Relaxed crystal structures

Cs3Sb (Fm-3m), relaxed in HSEsol:
{"group": "Fm-3m", "cell": {"a": 9.043}, "sites": [["Cs", "4a", 0, 0, 0], ["Cs", "8c", 0.25, 0.25, 0.25], ["Sb", "4b", 0.5, 0.5, 0.5]]}

Li3Sb (Fm-3m), relaxed in HSEsol:
{"group": "Fm-3m", "cell": {"a": 6.48}, "sites": [["Li", "4a", 0, 0, 0], ["Li", "8c", 0.25, 0.25, 0.25], ["Sb", "4b", 0.5, 0.5, 0.5]]}

Ba2SbI (Fm-3m), relaxed in HSEsol:
{"group": "Fm-3m", "cell": {"a": 8.414}, "sites": [["I", "4a", 0, 0, 0], ["Ba", "8c", 0.25, 0.25, 0.25], ["Sb", "4b", 0.5, 0.5, 0.5]]}

Ra2SbI (Fm-3m), relaxed in HSEsol:
{"group": "Fm-3m", "cell": {"a": 8.613}, "sites": [["I", "4a", 0, 0, 0], ["Ra", "8c", 0.25, 0.25, 0.25], ["Sb", "4b", 0.5, 0.5, 0.5]]}

Ra2SbBr (Fm-3m), relaxed in HSEsol:
{"group": "Fm-3m", "cell": {"a": 8.432}, "sites": [["Br", "4a", 0, 0, 0], ["Ra", "8c", 0.25, 0.25, 0.25], ["Sb", "4b", 0.5, 0.5, 0.5]]}

Ra2SbCl (Fm-3m), relaxed in HSEsol:
{"group": "Fm-3m", "cell": {"a": 8.336}, "sites": [["Cl", "4a", 0, 0, 0], ["Ra", "8c", 0.25, 0.25, 0.25], ["Sb", "4b", 0.5, 0.5, 0.5]]}

Ba2SbBr (Fm-3m), relaxed in HSEsol:
{"group": "Fm-3m", "cell": {"a": 8.238}, "sites": [["Br", "4a", 0, 0, 0], ["Ba", "8c", 0.25, 0.25, 0.25], ["Sb", "4b", 0.5, 0.5, 0.5]]}

KNa2Sb (Fm-3m), relaxed in HSEsol:
{"group": "Fm-3m", "cell": {"a": 7.66}, "sites": [["K", "4a", 0, 0, 0], ["Na", "8c", 0.25, 0.25, 0.25], ["Sb", "4b", 0.5, 0.5, 0.5]]}

Ra2SbBr (R-3m), relaxed in HSEsol:
{"group": "R-3m", "cell": {"a": 5.112, "c": 23.758}, "sites": [["Sb", "3a", 0, 0, 0], ["Br", "3b", 0, 0, 0.5], ["Ra", "6c", 0, 0, 0.2558]]}

Ra2SbBr (I41/amd), relaxed in HSEsol:
{"group": "I4_1/amd", "origin": 1, "cell": {"a": 7.049, "c": 14.42}, "sites": [["Sb", "4a", 0, 0, 0], ["Br", "4b", 0, 0, 0.5], ["Ra", "8e", 0, 0, 0.2396]]}
